Relaxed structures from a DFT study of a single Cu adatom on Ir(111) with a quarter monolayer of O

They can include metastable forms and reference structures, such as a clean host or a free molecule. Learned potentials proposed many of the starting structures, and made any amorphous part.

A clean slab (Ir64O4), relaxed in r2SCAN+rVV10 with the first 32 atoms held:
68
Lattice="10.8442 0 0 5.4221 9.3913 0 0 0 23.4" pbc="T T F"
Ir 1.355 0.783 2
Ir 4.066 0.783 2
Ir 6.778 0.783 2
Ir 9.489 0.783 2
Ir 2.711 3.13 2
Ir 5.422 3.13 2
Ir 8.133 3.13 2
Ir 10.844 3.13 2
Ir 4.067 5.478 2
Ir 6.778 5.478 2
Ir 9.489 5.478 2
Ir 12.2 5.478 2
Ir 5.422 7.826 2
Ir 8.133 7.826 2
Ir 10.844 7.826 2
Ir 13.555 7.826 2
Ir 2.711 1.565 4.214
Ir 5.422 1.565 4.214
Ir 8.133 1.565 4.214
Ir 10.844 1.565 4.214
Ir 4.066 3.913 4.214
Ir 6.778 3.913 4.214
Ir 9.489 3.913 4.214
Ir 12.2 3.913 4.214
Ir 5.422 6.261 4.214
Ir 8.133 6.261 4.214
Ir 10.844 6.261 4.214
Ir 13.555 6.261 4.214
Ir 6.778 8.609 4.214
Ir 9.489 8.609 4.214
Ir 12.2 8.609 4.214
Ir 14.911 8.609 4.214
Ir 0 0 6.395
Ir 5.422 0 6.395
Ir 4.07 2.35 6.379
Ir 6.774 2.35 6.379
Ir 9.492 2.35 6.379
Ir 12.196 2.35 6.379
Ir 2.711 4.696 6.395
Ir 5.422 4.691 6.379
Ir 8.133 4.696 6.395
Ir 10.844 4.691 6.379
Ir 6.781 7.046 6.379
Ir 9.485 7.046 6.379
Ir 12.204 7.046 6.379
Ir 14.907 7.046 6.379
Ir 8.133 9.387 6.379
Ir 13.555 9.387 6.379
Ir 1.293 0.746 8.629
Ir 4.129 0.746 8.629
Ir 6.715 0.746 8.629
Ir 9.552 0.746 8.629
Ir 5.422 3.13 8.555
Ir 10.844 3.13 8.555
Ir 2.711 3.203 8.629
Ir 8.133 3.203 8.629
Ir 4.004 5.442 8.629
Ir 6.84 5.442 8.629
Ir 9.426 5.442 8.629
Ir 12.262 5.442 8.629
Ir 8.133 7.826 8.555
Ir 13.555 7.826 8.555
Ir 5.422 7.899 8.629
Ir 10.844 7.899 8.629
O 2.711 1.565 9.82
O 8.133 1.565 9.82
O 5.422 6.261 9.82
O 10.844 6.261 9.82

A clean slab (Ir64O4), relaxed in PBEsol with the first 32 atoms held:
68
Lattice="10.834 0 0 5.417 9.3825 0 0 0 23.378" pbc="T T F"
Ir 1.354 0.782 1.998
Ir 4.063 0.782 1.998
Ir 6.771 0.782 1.998
Ir 9.48 0.782 1.998
Ir 2.708 3.127 1.998
Ir 5.417 3.127 1.998
Ir 8.125 3.127 1.998
Ir 10.834 3.127 1.998
Ir 4.063 5.473 1.998
Ir 6.771 5.473 1.998
Ir 9.48 5.473 1.998
Ir 12.188 5.473 1.998
Ir 5.417 7.819 1.998
Ir 8.125 7.819 1.998
Ir 10.834 7.819 1.998
Ir 13.543 7.819 1.998
Ir 2.708 1.564 4.21
Ir 5.417 1.564 4.21
Ir 8.126 1.564 4.21
Ir 10.834 1.564 4.21
Ir 4.063 3.909 4.21
Ir 6.771 3.909 4.21
Ir 9.48 3.909 4.21
Ir 12.188 3.909 4.21
Ir 5.417 6.255 4.21
Ir 8.126 6.255 4.21
Ir 10.834 6.255 4.21
Ir 13.543 6.255 4.21
Ir 6.771 8.601 4.21
Ir 9.48 8.601 4.21
Ir 12.188 8.601 4.21
Ir 14.897 8.601 4.21
Ir 0 0 6.397
Ir 5.417 0 6.397
Ir 4.066 2.347 6.377
Ir 6.768 2.347 6.377
Ir 9.483 2.347 6.377
Ir 12.185 2.347 6.377
Ir 2.708 4.691 6.397
Ir 5.417 4.688 6.377
Ir 8.126 4.691 6.397
Ir 10.834 4.688 6.377
Ir 6.774 7.039 6.377
Ir 9.477 7.039 6.377
Ir 12.191 7.039 6.377
Ir 14.894 7.039 6.377
Ir 8.125 9.379 6.377
Ir 13.542 9.379 6.377
Ir 5.417 3.127 8.547
Ir 10.834 3.127 8.547
Ir 8.125 7.819 8.547
Ir 13.543 7.819 8.547
Ir 1.306 0.754 8.615
Ir 4.111 0.754 8.615
Ir 6.723 0.754 8.615
Ir 9.528 0.754 8.615
Ir 2.708 3.184 8.615
Ir 8.125 3.184 8.615
Ir 4.014 5.445 8.615
Ir 6.82 5.445 8.615
Ir 9.431 5.445 8.615
Ir 12.237 5.445 8.615
Ir 5.417 7.875 8.615
Ir 10.834 7.875 8.615
O 2.708 1.564 9.837
O 8.126 1.564 9.837
O 5.417 6.255 9.837
O 10.834 6.255 9.837

A clean slab (Ir64O4), relaxed in RPBE with the first 32 atoms held:
68
Lattice="10.9924 0 0 5.4962 9.5197 0 0 0 23.7199" pbc="T T F"
Ir 1.374 0.793 2.027
Ir 4.122 0.793 2.027
Ir 6.87 0.793 2.027
Ir 9.618 0.793 2.027
Ir 2.748 3.173 2.027
Ir 5.496 3.173 2.027
Ir 8.244 3.173 2.027
Ir 10.992 3.173 2.027
Ir 4.122 5.553 2.027
Ir 6.87 5.553 2.027
Ir 9.618 5.553 2.027
Ir 12.366 5.553 2.027
Ir 5.496 7.933 2.027
Ir 8.244 7.933 2.027
Ir 10.992 7.933 2.027
Ir 13.741 7.933 2.027
Ir 2.748 1.587 4.271
Ir 5.496 1.587 4.271
Ir 8.244 1.587 4.271
Ir 10.992 1.587 4.271
Ir 4.122 3.967 4.271
Ir 6.87 3.967 4.271
Ir 9.618 3.967 4.271
Ir 12.367 3.967 4.271
Ir 5.496 6.346 4.271
Ir 8.244 6.346 4.271
Ir 10.992 6.346 4.271
Ir 13.74 6.346 4.271
Ir 6.87 8.726 4.271
Ir 9.618 8.726 4.271
Ir 12.366 8.726 4.271
Ir 15.115 8.726 4.271
Ir 0 0 6.487
Ir 5.496 0 6.487
Ir 4.126 2.382 6.464
Ir 6.866 2.382 6.464
Ir 9.622 2.382 6.464
Ir 12.363 2.382 6.464
Ir 2.748 4.76 6.487
Ir 5.496 4.755 6.464
Ir 8.244 4.76 6.487
Ir 10.992 4.755 6.464
Ir 6.874 7.142 6.464
Ir 9.615 7.142 6.464
Ir 12.37 7.142 6.464
Ir 15.111 7.142 6.464
Ir 8.244 9.515 6.464
Ir 13.741 9.515 6.464
Ir 1.315 0.759 8.745
Ir 4.181 0.759 8.745
Ir 6.811 0.759 8.745
Ir 9.678 0.759 8.745
Ir 2.748 3.242 8.745
Ir 5.496 3.173 8.666
Ir 8.244 3.242 8.745
Ir 10.992 3.173 8.666
Ir 4.063 5.519 8.745
Ir 6.929 5.519 8.745
Ir 9.559 5.519 8.745
Ir 12.426 5.519 8.745
Ir 8.244 7.933 8.666
Ir 13.741 7.933 8.666
Ir 5.496 8.001 8.745
Ir 10.992 8.001 8.745
O 2.748 1.587 9.968
O 8.244 1.587 9.968
O 5.496 6.346 9.968
O 10.992 6.346 9.968
